Relaxed point defects in GaS (P63/mmc)

Each is one defect in a periodic cell, named by the atoms that it adds and removes. Nearby atoms may have rearranged, and its site needn't be the most stable one. Unless it was free, the lattice is the bulk crystal's, which may come from another functional.

One Ga vacancy (Ga27S28, charge +1), relaxed in r2SCAN+rVV10:
55
Lattice="7.162 6.2024 0 -1.7905 9.3037 0 0 0 15.5072" pbc="T T T"
S 5.253 5.187 1.421
S 5.325 11.465 1.418
S -0.114 2.066 1.466
S 1.61 5.34 1.464
S 3.384 8.356 1.456
S 1.655 11.321 1.45
Ga 1.621 3.171 2.331
Ga 3.537 6.228 2.377
Ga 5.301 9.339 2.375
Ga 3.462 12.462 2.37
S -0.57 8.578 2.483
Ga -0.172 6.234 2.681
Ga 1.675 9.373 2.696
Ga -1.425 9.091 4.65
Ga 1.906 3.076 4.782
Ga 3.665 6.19 4.821
Ga 5.406 9.244 4.815
Ga 3.668 12.287 4.807
Ga 0.082 6.082 5.086
Ga 1.929 9.244 5.099
S 0.129 1.882 5.638
S 5.61 5.147 5.641
S 1.954 5.066 5.97
S 3.74 8.166 6.033
S 5.401 11.249 6.023
S 1.873 11.391 5.975
S 0.123 8.178 6.116
S 0.01 4.137 9.494
S 3.595 4.148 9.508
S 1.804 7.245 9.5
S 5.382 7.24 9.51
S 0.007 10.34 9.505
S 3.589 10.349 9.499
S 5.379 13.449 9.497
Ga 1.808 3.106 10.56
Ga 0.015 6.209 10.556
Ga 3.594 6.212 10.576
Ga -1.776 9.307 10.575
Ga 1.808 9.312 10.57
Ga 5.384 9.311 10.564
Ga 3.6 12.414 10.574
Ga 0.004 0.01 13.022
Ga 1.796 3.107 13.007
Ga 0.002 6.217 12.997
Ga 3.58 6.218 13.023
Ga 1.799 9.324 13.009
Ga 5.375 9.315 13.008
Ga 3.599 12.425 13.017
S 0.004 4.149 14.057
S 3.578 4.146 14.072
S 1.778 7.253 14.071
S 5.369 7.253 14.077
S 0.001 10.347 14.077
S 3.586 10.355 14.072
S 5.383 13.455 14.086

One Ga vacancy (Ga27S28, charge -1), relaxed in r2SCAN+rVV10:
55
Lattice="7.162 6.2024 0 -1.7905 9.3037 0 0 0 15.5072" pbc="T T T"
S 1.789 5.171 1.48
S 3.551 8.261 1.519
S 1.799 11.395 1.53
S 5.383 11.358 1.519
S 0.004 1.875 2.021
S 5.528 5.288 2.035
S -0.174 8.364 2.027
Ga 1.826 3.154 2.659
Ga 0.011 6.143 2.655
Ga 3.506 6.221 2.662
Ga 1.821 9.337 2.661
Ga 5.308 9.321 2.66
Ga 3.591 12.358 2.662
Ga 7.136 6.228 3.861
Ga 1.826 3.152 5.085
Ga 0.012 6.148 5.087
Ga 3.51 6.22 5.082
Ga 1.819 9.337 5.083
Ga 5.311 9.322 5.085
Ga 3.59 12.361 5.084
S 0.005 1.877 5.72
S 5.535 5.292 5.704
S -0.178 8.368 5.714
S 3.55 8.262 6.221
S 1.8 11.394 6.214
S 5.384 11.361 6.221
S 1.79 5.172 6.258
S 0.002 4.124 9.342
S 3.591 4.141 9.341
S 1.783 7.241 9.342
S 5.375 7.23 9.323
S -0.005 10.337 9.323
S 3.583 10.337 9.347
S 5.377 13.443 9.323
Ga 1.804 3.096 10.407
Ga -0.002 6.199 10.407
Ga 3.588 6.211 10.408
Ga -1.785 9.303 10.406
Ga 1.787 9.312 10.409
Ga 5.375 9.29 10.409
Ga 3.599 12.41 10.408
Ga 1.804 3.096 12.849
Ga -0.002 6.199 12.848
Ga 3.588 6.211 12.849
Ga 1.787 9.312 12.847
Ga 5.376 9.29 12.847
Ga 3.599 12.41 12.847
Ga -1.785 9.303 12.85
S 0.002 4.124 13.913
S 3.591 4.14 13.915
S 1.782 7.241 13.913
S 5.375 7.231 13.933
S -0.005 10.337 13.932
S 3.583 10.337 13.908
S 5.377 13.443 13.932

One Ga vacancy (Ga27S28, charge -3), relaxed in r2SCAN+rVV10:
55
Lattice="7.162 6.2024 0 -1.7905 9.3037 0 0 0 15.5072" pbc="T T T"
S 0.011 8.283 1.548
S -0.01 2.069 1.581
S 1.774 5.176 1.63
S 5.351 5.172 1.559
S 3.605 8.283 1.637
S 1.776 11.351 1.632
S 5.351 11.411 1.642
Ga 1.699 3.062 2.631
Ga 3.645 6.157 2.632
Ga -0.008 6.321 2.636
Ga 1.711 9.247 2.644
Ga 5.453 9.286 2.64
Ga 3.542 12.513 2.641
Ga 5.368 15.46 4.523
Ga 1.727 3.082 5.083
Ga 3.614 6.163 5.089
Ga 0.001 6.275 5.091
Ga 1.748 9.255 5.092
Ga 5.426 9.3 5.081
Ga 3.537 12.467 5.088
S 3.608 8.273 6.142
S 1.77 11.353 6.148
S 5.356 11.399 6.137
S -0.006 2.069 6.185
S 1.779 5.168 6.161
S 5.346 5.164 6.217
S 0.025 8.266 6.237
S 0.005 4.133 9.349
S 3.584 4.127 9.353
S 1.801 7.234 9.352
S 5.378 7.23 9.353
S 0.004 10.331 9.354
S 3.588 10.335 9.364
S 5.376 13.437 9.356
Ga 1.796 3.097 10.429
Ga 0.013 6.202 10.425
Ga 3.592 6.196 10.428
Ga -1.782 9.301 10.432
Ga 1.797 9.301 10.429
Ga 5.388 9.295 10.428
Ga 3.591 12.408 10.432
Ga 1.798 3.097 12.872
Ga 0.01 6.2 12.869
Ga 3.592 6.195 12.872
Ga -1.78 9.299 12.883
Ga 1.794 9.296 12.873
Ga 5.388 9.295 12.871
Ga 3.59 12.409 12.875
S 0.003 4.135 13.943
S 3.581 4.128 13.946
S 1.799 7.229 13.942
S 5.375 7.232 13.946
S 0.007 10.334 13.946
S 3.587 10.332 13.93
S 5.378 13.432 13.946

One Ga vacancy (Ga27S28, charge -2, atomic moments summing to 0.7 μB), relaxed in r2SCAN+rVV10:
55
Lattice="7.162 6.2024 0 -1.7905 9.3037 0 0 0 15.5072" pbc="T T T"
S 1.779 5.17 1.5
S 3.576 8.269 1.546
S 1.781 11.374 1.549
S 5.36 11.387 1.548
S -0.003 1.96 1.878
S 5.447 5.248 1.877
S -0.099 8.324 1.86
Ga 1.789 3.138 2.654
Ga 0.009 6.183 2.651
Ga 3.526 6.203 2.656
Ga 1.798 9.304 2.658
Ga 5.346 9.33 2.657
Ga 3.553 12.402 2.659
Ga 7.135 6.212 3.863
Ga 1.789 3.137 5.09
Ga 0.01 6.183 5.093
Ga 3.526 6.203 5.089
Ga 1.797 9.304 5.087
Ga 5.347 9.33 5.087
Ga 3.553 12.403 5.088
S -0.003 1.959 5.862
S 5.449 5.25 5.864
S -0.101 8.325 5.881
S 1.78 5.169 6.242
S 3.576 8.27 6.198
S 1.781 11.374 6.196
S 5.361 11.387 6.196
S 0.007 4.125 9.34
S 3.594 4.136 9.338
S 1.792 7.238 9.341
S 5.381 7.228 9.324
S 0.003 10.334 9.325
S 3.59 10.335 9.347
S 5.382 13.439 9.324
Ga 1.807 3.094 10.406
Ga 0.006 6.199 10.406
Ga 3.595 6.207 10.406
Ga -1.779 9.301 10.404
Ga 1.794 9.309 10.408
Ga 5.384 9.289 10.408
Ga 3.602 12.409 10.408
Ga 1.807 3.095 12.848
Ga 0.006 6.199 12.848
Ga 3.594 6.208 12.848
Ga -1.78 9.301 12.849
Ga 1.794 9.309 12.846
Ga 5.384 9.289 12.847
Ga 3.602 12.409 12.847
S 0.006 4.125 13.915
S 3.594 4.137 13.915
S 1.792 7.239 13.914
S 5.381 7.229 13.931
S 0.002 10.334 13.928
S 3.589 10.335 13.907
S 5.382 13.44 13.93

One S vacancy (Ga28S27, charge +2), relaxed in r2SCAN+rVV10:
55
Lattice="7.162 6.2024 0 -1.7905 9.3037 0 0 0 15.5072" pbc="T T T"
S 1.761 5.133 1.598
S 5.413 5.233 1.605
S -0.048 8.306 1.595
S 3.579 8.267 1.588
S 5.38 11.335 1.584
S 1.742 11.415 1.584
Ga 3.584 12.42 2.643
Ga -0.013 6.198 2.671
Ga 3.569 6.205 2.669
Ga 1.759 9.331 2.657
Ga 1.874 3.161 2.786
Ga 5.245 9.35 2.763
Ga 5.374 15.432 2.786
Ga -0.01 6.22 5.11
Ga 3.56 6.203 5.108
Ga 1.785 9.323 5.097
Ga 3.573 12.417 5.091
Ga 5.389 9.292 5.249
Ga -0.003 0.051 5.265
Ga 1.755 3.096 5.265
S 1.775 5.192 6.202
S 5.356 5.171 6.179
S 0.014 8.283 6.192
S 3.563 8.269 6.181
S 1.804 11.379 6.188
S 5.364 11.393 6.178
S -0.008 2.083 6.32
S 0.005 4.132 9.303
S 3.593 4.134 9.296
S 1.8 7.227 9.303
S 5.376 7.226 9.291
S 0.013 10.326 9.304
S 3.589 10.329 9.284
S 5.382 13.428 9.292
Ga 1.806 3.097 10.358
Ga 0.011 6.2 10.369
Ga 3.595 6.198 10.372
Ga -1.783 9.295 10.36
Ga 1.814 9.299 10.367
Ga 5.376 9.293 10.362
Ga 3.596 12.393 10.361
Ga 1.808 3.097 12.801
Ga 0.011 6.195 12.821
Ga 3.6 6.2 12.82
Ga -1.782 9.294 12.804
Ga 1.806 9.297 12.816
Ga 5.378 9.294 12.803
Ga 3.593 12.394 12.801
S 0.008 4.116 13.871
S 3.591 4.127 13.874
S 1.798 7.229 13.884
S 5.39 7.236 13.884
S 0.001 10.335 13.868
S 3.589 10.331 13.881
S 5.374 13.431 13.876

One S vacancy (Ga28S27, charge -2), loosely relaxed in r2SCAN+rVV10:
55
Lattice="7.162 6.2024 0 -1.7905 9.3037 0 0 0 15.5072" pbc="T T T"
S 0.134 8.25 1.549
S 1.804 5.068 1.631
S 5.514 5.35 1.624
S 3.77 8.306 1.579
S 5.332 11.506 1.569
S 1.703 11.469 1.67
Ga 1.085 2.684 2.592
Ga 0.05 6.202 2.605
Ga 3.595 6.223 2.612
Ga 1.927 9.358 2.572
Ga 5.739 9.407 2.587
Ga -1.492 9.549 2.639
Ga 3.563 12.552 2.621
Ga 1.614 3.015 4.966
Ga -0.039 6.202 5.049
Ga 1.786 9.278 5.027
Ga 5.301 9.271 5.041
Ga 3.542 6.196 5.072
Ga 3.555 12.438 5.059
Ga 5.341 15.432 5.074
S 1.745 5.103 6.091
S 1.732 11.372 6.055
S -0.093 2.007 6.237
S 5.301 5.154 6.22
S 0.027 8.249 6.185
S 3.511 8.245 6.21
S 5.337 11.391 6.162
S 0.008 4.135 9.363
S 3.585 4.133 9.364
S 1.796 7.233 9.372
S 5.37 7.232 9.363
S 0.008 10.337 9.356
S 3.583 10.34 9.352
S 5.381 13.434 9.365
Ga 1.801 3.099 10.435
Ga 0.013 6.199 10.443
Ga 3.59 6.201 10.442
Ga -1.78 9.305 10.422
Ga 1.802 9.307 10.433
Ga 5.378 9.305 10.423
Ga 3.592 12.403 10.433
Ga 1.806 3.102 12.877
Ga 0.016 6.202 12.886
Ga 3.594 6.198 12.882
Ga -1.776 9.305 12.856
Ga 1.806 9.302 12.875
Ga 5.376 9.308 12.861
Ga 3.593 12.403 12.875
S 0.002 4.125 13.947
S 1.804 7.236 13.95
S 5.389 7.242 13.932
S 0.003 10.336 13.942
S 3.588 10.337 13.945
S 5.379 13.445 13.934
S 3.592 4.133 13.952

One S vacancy (Ga28S27, charge +1, atomic moments summing to 0.6 μB), relaxed in r2SCAN+rVV10:
55
Lattice="7.162 6.2024 0 -1.7905 9.3037 0 0 0 15.5072" pbc="T T T"
S 1.715 5.106 1.619
S 5.44 5.256 1.628
S 3.623 8.242 1.613
S -0.055 8.351 1.61
S 5.378 11.309 1.608
S 1.712 11.437 1.628
Ga 1.798 9.33 2.638
Ga 3.594 12.431 2.649
Ga 0.009 0.185 2.724
Ga 1.64 3.034 2.732
Ga -0.045 6.236 2.654
Ga 3.548 6.161 2.653
Ga 5.474 9.214 2.701
Ga -0.019 6.229 5.09
Ga 3.557 6.189 5.089
Ga 1.789 9.313 5.077
Ga 3.574 12.418 5.086
Ga -0.005 0.056 5.203
Ga 1.733 3.09 5.21
Ga 5.401 9.282 5.195
S 1.765 5.187 6.176
S 5.361 5.174 6.166
S 0.009 8.288 6.174
S 3.571 8.262 6.155
S 1.793 11.38 6.158
S 5.363 11.382 6.16
S -0.012 2.076 6.323
S 0.009 4.131 9.315
S 3.593 4.132 9.307
S 1.803 7.23 9.312
S 5.38 7.227 9.308
S 0.014 10.329 9.313
S 3.59 10.33 9.299
S 5.384 13.43 9.305
Ga 1.809 3.096 10.377
Ga 0.015 6.2 10.384
Ga 3.596 6.197 10.385
Ga -1.777 9.295 10.377
Ga 1.812 9.299 10.384
Ga 5.38 9.296 10.377
Ga 3.597 12.396 10.377
Ga 1.809 3.097 12.821
Ga 0.015 6.197 12.83
Ga 3.597 6.201 12.831
Ga -1.777 9.294 12.821
Ga 1.808 9.3 12.83
Ga 5.38 9.297 12.819
Ga 3.595 12.396 12.821
S 0.008 4.12 13.89
S 3.593 4.131 13.894
S 1.799 7.231 13.903
S 5.389 7.235 13.897
S 0.004 10.335 13.891
S 3.591 10.333 13.901
S 5.379 13.431 13.894

One S vacancy (Ga28S27, charge -1, atomic moments summing to 0.6 μB), relaxed in r2SCAN+rVV10:
55
Lattice="7.162 6.2024 0 -1.7905 9.3037 0 0 0 15.5072" pbc="T T T"
S 1.73 5.042 1.617
S 5.489 5.314 1.6
S 0.062 8.29 1.557
S 3.709 8.258 1.594
S 5.342 11.416 1.569
S 1.698 11.45 1.643
Ga 0.186 0.263 2.631
Ga 1.269 2.781 2.605
Ga -0.004 6.218 2.607
Ga 3.562 6.161 2.609
Ga 1.882 9.34 2.586
Ga 5.667 9.298 2.607
Ga 3.572 12.5 2.612
Ga 1.662 3.05 5.025
Ga -0.033 6.216 5.044
Ga 1.788 9.295 5.027
Ga 3.562 12.431 5.044
Ga 3.547 6.179 5.051
Ga 7.145 6.22 5.085
Ga 5.364 9.278 5.078
S 1.75 5.141 6.106
S 3.547 8.249 6.143
S 0.009 8.275 6.145
S 1.755 11.38 6.074
S 5.345 11.385 6.137
S 5.343 5.17 6.159
S -0.052 2.044 6.268
S 0.009 4.136 9.366
S 3.588 4.135 9.363
S 1.799 7.235 9.37
S 5.374 7.233 9.364
S 0.012 10.336 9.361
S 3.586 10.337 9.354
S 5.383 13.435 9.363
Ga 1.804 3.099 10.435
Ga 0.015 6.201 10.443
Ga 3.593 6.201 10.442
Ga -1.778 9.303 10.428
Ga 1.805 9.306 10.438
Ga 5.38 9.303 10.428
Ga 3.594 12.403 10.432
Ga 1.808 3.103 12.877
Ga 0.018 6.202 12.886
Ga 3.597 6.204 12.883
Ga -1.774 9.304 12.865
Ga 1.806 9.306 12.883
Ga 5.381 9.308 12.867
Ga 3.596 12.405 12.875
S 0.007 4.126 13.949
S 5.391 7.244 13.941
S 0.004 10.34 13.949
S 3.591 10.339 13.949
S 5.382 13.442 13.941
S 3.594 4.137 13.95
S 1.804 7.237 13.955

One interstitial Ga atom (Ga29S28, charge +3), relaxed in r2SCAN+rVV10:
57
Lattice="7.162 6.2024 0 -1.7905 9.3037 0 0 0 15.5072" pbc="T T T"
S 3.547 8.273 1.537
S 1.793 5.168 1.558
S 5.383 11.344 1.552
S 1.818 11.398 1.562
S 0.009 1.948 1.657
S 5.477 5.244 1.67
S -0.103 8.327 1.668
Ga 1.838 3.121 2.664
Ga -0.013 6.145 2.665
Ga 3.528 6.252 2.67
Ga 5.311 9.286 2.651
Ga 1.805 9.353 2.658
Ga 3.622 12.374 2.662
Ga 0 0.008 3.009
Ga 1.771 3.098 5.12
Ga -0.002 6.218 5.119
Ga 3.585 6.203 5.128
Ga 1.775 9.298 5.115
Ga 5.374 9.294 5.109
Ga 3.584 12.429 5.115
Ga 7.158 6.208 5.397
S 1.794 11.377 6.139
S 5.372 11.371 6.143
S 1.789 5.17 6.156
S 3.582 8.28 6.157
S -0.004 2.132 6.258
S 5.322 5.143 6.262
S 0.051 8.242 6.256
S 5.325 7.265 9.244
S 0.054 10.363 9.239
S 5.379 13.375 9.244
S 1.794 7.227 9.341
S 3.586 10.337 9.345
S 0.003 4.137 9.357
S 3.579 4.13 9.359
Ga -1.783 9.3 10.104
Ga 1.791 3.077 10.386
Ga 0.002 6.213 10.391
Ga 3.6 6.209 10.383
Ga 1.79 9.303 10.374
Ga 5.378 9.289 10.382
Ga 3.602 12.41 10.378
Ga -1.785 9.302 12.492
Ga 1.754 3.13 12.841
Ga 0.07 6.218 12.848
Ga 3.572 6.154 12.842
Ga 1.845 9.257 12.832
Ga 5.387 9.36 12.837
Ga 3.535 12.384 12.836
S 5.479 7.177 13.836
S -0.103 10.261 13.835
S 5.369 13.557 13.84
S 3.559 4.109 13.938
S -0.008 4.16 13.948
S 3.583 10.338 13.945
S 1.829 7.235 13.962
Ga 5.37 15.489 15.504

One interstitial Ga atom (Ga29S28, charge -1), relaxed in r2SCAN+rVV10:
57
Lattice="7.162 6.2024 0 -1.7905 9.3037 0 0 0 15.5072" pbc="T T T"
S 1.773 5.116 1.683
S 3.617 8.206 1.665
S 1.791 11.298 1.668
S 5.364 11.322 1.678
S 0.006 2.038 1.847
S 5.381 5.126 1.814
S -0.009 8.235 1.804
Ga 1.867 3.062 2.804
Ga -0.006 6.104 2.791
Ga 3.517 6.153 2.805
Ga 1.861 9.222 2.804
Ga 5.309 9.283 2.805
Ga 3.553 12.277 2.799
Ga 5.365 15.454 2.956
Ga 1.826 3.134 5.224
Ga -0.001 6.223 5.209
Ga 3.537 6.265 5.221
Ga 5.326 9.349 5.225
Ga 1.826 9.366 5.221
Ga 3.536 12.421 5.22
Ga 7.147 6.23 5.341
S -0.001 2.142 6.277
S 1.781 5.2 6.294
S 5.326 5.201 6.301
S 0.033 8.299 6.286
S 3.577 8.314 6.334
S 1.785 11.408 6.35
S 5.358 11.426 6.283
S 0.017 4.081 9.218
S 3.588 4.099 9.151
S 1.8 7.194 9.166
S 5.341 7.21 9.215
S 0.048 10.306 9.199
S 3.594 10.306 9.208
S 5.377 13.364 9.224
Ga -1.774 9.277 10.159
Ga 1.838 3.085 10.282
Ga 3.55 6.141 10.28
Ga 0.051 6.158 10.274
Ga 1.837 9.242 10.28
Ga 5.377 9.284 10.294
Ga 3.548 12.373 10.275
Ga 0.011 0.051 12.543
Ga 1.822 3.228 12.704
Ga 0.07 6.222 12.694
Ga 3.515 6.285 12.697
Ga 1.855 9.354 12.696
Ga 5.381 9.401 12.713
Ga 3.509 12.442 12.696
S 5.372 13.467 13.649
S 5.387 7.27 13.698
S -0.008 10.38 13.688
S 0.012 4.184 13.824
S 3.586 4.209 13.832
S 1.76 7.3 13.835
S 3.6 10.389 13.818
Ga -1.788 9.297 15.504

One interstitial Ga atom (Ga29S28, charge -3), loosely relaxed in r2SCAN+rVV10:
57
Lattice="7.162 6.2024 0 -1.7905 9.3037 0 0 0 15.5072" pbc="T T T"
Ga 1.948 1.951 0.109
S -0.105 8.92 1.079
S 1.897 5.128 1.673
S 5.436 5.267 1.652
S 3.518 8.326 1.773
S 5.569 11.598 1.784
S -0.105 2.322 1.944
S 2.039 11.376 2.008
Ga 0.077 0.119 2.622
Ga 3.646 6.223 2.735
Ga 1.964 3.162 2.839
Ga 1.386 8.492 2.783
Ga 3.757 12.564 2.835
Ga 5.203 9.563 2.865
Ga 0.306 6.254 2.95
Ga -1.714 9.26 5.086
Ga 1.701 9.304 5.063
Ga 1.833 3.161 5.239
Ga 3.587 6.198 5.186
Ga 0.01 6.039 5.344
Ga 5.285 9.39 5.265
Ga 3.678 12.477 5.254
S -0.004 2.067 6.157
S 3.504 8.27 6.221
S 1.855 11.37 6.21
S 5.432 5.266 6.269
S -0.021 8.234 6.286
S 1.905 5.151 6.423
S 5.33 11.363 6.478
S 5.364 7.247 9.222
S 0.152 10.342 9.158
S -0.013 4.103 9.285
S 3.652 4.151 9.288
S 1.781 7.172 9.25
S 3.62 10.313 9.255
S 5.383 13.403 9.296
Ga 1.842 3.087 10.237
Ga 1.876 9.234 10.292
Ga -1.672 9.382 10.311
Ga 0.011 6.193 10.354
Ga 3.68 6.187 10.407
Ga 5.361 9.256 10.36
Ga 3.61 12.419 10.43
Ga 6.181 5.601 12.312
Ga 1.777 3.023 12.627
Ga 1.828 9.185 12.717
Ga 3.565 6.144 12.814
Ga -0.056 6.155 12.786
Ga 5.327 9.195 12.805
Ga 3.536 12.293 12.832
S -0.091 10.183 13.407
S 0 4.024 13.779
S 3.482 4.042 13.842
S 1.691 7.174 13.887
S 5.326 7.191 13.927
S 3.53 10.205 13.926
S 5.333 13.33 13.875

One interstitial Ga atom (Ga29S28, charge +2, atomic moments summing to 0.7 μB), relaxed in r2SCAN+rVV10:
57
Lattice="7.162 6.2024 0 -1.7905 9.3037 0 0 0 15.5072" pbc="T T T"
S 3.561 8.278 1.639
S 5.373 11.364 1.646
S 1.788 5.173 1.65
S 1.802 11.391 1.651
S 0.003 2.012 1.774
S 5.423 5.215 1.778
S -0.054 8.302 1.779
Ga 1.832 3.13 2.765
Ga -0.011 6.15 2.767
Ga 3.526 6.246 2.766
Ga 1.815 9.346 2.76
Ga 5.316 9.314 2.755
Ga 3.595 12.369 2.761
Ga 7.156 6.21 3.021
Ga 1.78 3.104 5.209
Ga -0.008 6.207 5.209
Ga 3.567 6.208 5.211
Ga 1.784 9.307 5.205
Ga 5.359 9.303 5.202
Ga 3.575 12.411 5.206
Ga 7.154 6.206 5.409
S -0.007 2.117 6.313
S 5.326 5.15 6.313
S 1.785 5.17 6.258
S 0.036 8.252 6.313
S 3.577 8.276 6.259
S 1.788 11.375 6.251
S 5.367 11.373 6.251
S 0.009 4.134 9.25
S 1.798 7.23 9.242
S 5.339 7.255 9.188
S 3.591 10.336 9.244
S 0.049 10.356 9.188
S 5.382 13.389 9.187
S 3.587 4.132 9.251
Ga -1.779 9.3 10.09
Ga 1.8 3.095 10.296
Ga 0.017 6.203 10.299
Ga 3.592 6.201 10.296
Ga 1.809 9.298 10.291
Ga 5.384 9.3 10.292
Ga 3.595 12.402 10.292
Ga -1.782 9.297 12.479
Ga 1.78 3.137 12.739
Ga 0.061 6.192 12.745
Ga 3.561 6.161 12.74
Ga 1.85 9.26 12.735
Ga 5.387 9.356 12.733
Ga 3.543 12.376 12.735
S 5.43 7.204 13.722
S -0.048 10.291 13.722
S 5.372 13.493 13.725
S 3.573 4.116 13.85
S 0.002 4.142 13.855
S 1.815 7.229 13.861
S 3.588 10.333 13.851
Ga -1.788 9.3 15.504

One interstitial S atom (Ga28S29, charge +2), relaxed in r2SCAN+rVV10:
57
Lattice="7.162 6.2024 0 -1.7905 9.3037 0 0 0 15.5072" pbc="T T T"
S -0.014 8.038 0.978
S -0.009 2.219 1.427
S 1.795 5.214 1.546
S 1.764 11.52 1.463
S 3.555 8.313 1.642
S 5.377 11.385 1.58
S 5.38 5.19 1.672
Ga -1.604 9.345 1.947
Ga 1.566 9.341 1.931
Ga 0.008 6.275 2.612
Ga 1.758 3.158 2.652
Ga 3.521 6.226 2.671
Ga 5.382 9.343 2.662
Ga 3.598 12.37 2.663
S -0.068 9.545 3.869
Ga 1.759 3.166 5.097
Ga 3.525 6.227 5.077
Ga 0.007 6.28 5.139
Ga 5.384 9.347 5.091
Ga 3.597 12.374 5.091
Ga 1.563 9.342 5.8
Ga -1.602 9.351 5.781
S 5.384 5.196 6.077
S 3.553 8.317 6.101
S 1.796 5.219 6.201
S 5.378 11.389 6.172
S -0.007 2.22 6.321
S 1.763 11.52 6.284
S -0.019 8.046 6.764
S 0.003 4.145 9.337
S 3.584 4.137 9.327
S 5.393 7.24 9.31
S 0.012 10.339 9.343
S 3.589 10.328 9.314
S 1.828 7.23 9.374
S 5.352 13.432 9.378
Ga 0.006 0.01 10.413
Ga 1.799 3.115 10.408
Ga 0.015 6.204 10.414
Ga 3.634 6.193 10.412
Ga 1.815 9.31 10.414
Ga 5.382 9.302 10.404
Ga 3.561 12.381 10.41
Ga 0.006 0.01 12.845
Ga 1.798 3.114 12.85
Ga 0.015 6.204 12.842
Ga 3.635 6.193 12.843
Ga 1.815 9.31 12.845
Ga 3.56 12.38 12.843
Ga 5.382 9.302 12.853
S 0.003 4.145 13.919
S 3.584 4.136 13.928
S 1.828 7.228 13.881
S 5.392 7.24 13.946
S 0.011 10.339 13.915
S 3.59 10.329 13.943
S 5.352 13.431 13.876

One interstitial S atom (Ga28S29, charge +4), relaxed in r2SCAN+rVV10:
57
Lattice="7.162 6.2024 0 -1.7905 9.3037 0 0 0 15.5072" pbc="T T T"
S 1.783 5.149 1.545
S 3.543 8.262 1.544
S 5.374 11.333 1.538
S 1.811 11.384 1.526
S 0.007 1.944 1.668
S 5.465 5.219 1.692
S -0.109 8.313 1.669
Ga 1.848 3.104 2.65
Ga -0.019 6.131 2.637
Ga 3.516 6.23 2.644
Ga 5.315 9.28 2.635
Ga 1.799 9.352 2.637
Ga 3.604 12.341 2.643
Ga 7.157 6.203 3.005
Ga 1.774 3.074 5.112
Ga -0.005 6.234 5.1
Ga 3.6 6.189 5.115
Ga 1.754 9.297 5.105
Ga 5.397 9.281 5.099
Ga 3.578 12.423 5.109
Ga 0 -0.001 5.392
S 1.785 5.166 6.104
S 3.578 8.277 6.111
S 1.798 11.365 6.135
S 5.379 11.365 6.107
S 0.002 2.124 6.259
S 5.322 5.133 6.252
S 0.053 8.235 6.259
S 5.32 7.274 9.242
S 0.053 10.376 9.245
S 5.374 13.387 9.248
S -0.004 4.142 9.402
S 3.577 4.139 9.364
S 1.794 7.228 9.384
S 3.593 10.342 9.396
Ga 0.004 0.01 10.109
Ga 1.799 3.082 10.396
Ga -0.021 6.228 10.403
Ga 3.618 6.207 10.391
Ga 1.776 9.317 10.381
Ga 5.378 9.273 10.406
Ga 3.602 12.434 10.385
Ga 0.011 0.024 12.495
Ga 1.855 9.277 12.848
Ga 1.773 3.159 12.863
Ga 0.073 6.222 12.871
Ga 3.58 6.154 12.854
Ga 5.391 9.372 12.869
Ga 3.517 12.4 12.851
S 5.478 7.188 13.836
S -0.083 10.283 13.815
S 5.37 13.571 13.824
S 3.563 4.127 13.977
S 0.002 4.171 13.966
S 1.839 7.246 13.955
S 3.589 10.358 13.955
S 5.372 15.467 15.502

One interstitial S atom (Ga28S29, charge -2), relaxed in r2SCAN+rVV10:
57
Lattice="7.162 6.2024 0 -1.7905 9.3037 0 0 0 15.5072" pbc="T T T"
S 1.74 11.669 1.214
S 3.628 8.197 1.358
S -0.116 8.242 1.457
S 5.288 5.278 1.643
S -0.006 2.11 1.683
S 1.71 5.21 1.672
S 5.256 11.398 1.664
Ga 1.794 9.464 1.915
Ga 1.844 3.107 2.726
Ga 7.115 6.205 2.686
Ga 5.243 9.298 2.671
Ga 3.45 12.496 2.712
Ga -0.043 6.262 2.767
Ga 3.35 6.343 2.869
S 1.983 10.081 3.996
Ga 1.849 7.981 4.687
Ga 5.22 9.131 5.109
Ga -1.69 9.211 5.124
Ga 1.902 3.015 5.19
Ga -0.17 6.085 5.189
Ga 3.417 12.329 5.2
Ga 3.728 5.958 5.274
S 0.002 2.017 6.091
S 1.703 5.116 6.184
S -0.014 8.127 6.249
S 5.213 11.18 6.185
S 5.587 5.07 6.326
S 3.628 8.019 6.328
S 1.755 11.637 6.569
S 0.015 4.241 9.322
S 3.599 4.274 9.347
S 1.804 7.334 9.334
S 5.403 7.344 9.332
S 0.011 10.442 9.318
S 3.602 10.431 9.316
S 5.393 13.53 9.341
Ga 0.029 0.101 10.394
Ga 1.815 3.213 10.38
Ga 0.025 6.302 10.406
Ga 3.611 6.333 10.411
Ga 1.809 9.411 10.373
Ga 5.395 9.411 10.396
Ga 3.594 12.501 10.382
Ga 0.022 0.095 12.828
Ga 1.811 3.216 12.824
Ga 0.017 6.301 12.841
Ga 3.613 6.338 12.837
Ga 1.81 9.408 12.813
Ga 5.401 9.405 12.836
Ga 3.592 12.504 12.819
S 0.02 4.237 13.919
S 3.597 4.263 13.876
S 1.8 7.348 13.904
S 5.41 7.342 13.913
S 0.018 10.442 13.889
S 3.595 10.434 13.896
S 5.373 13.53 13.897
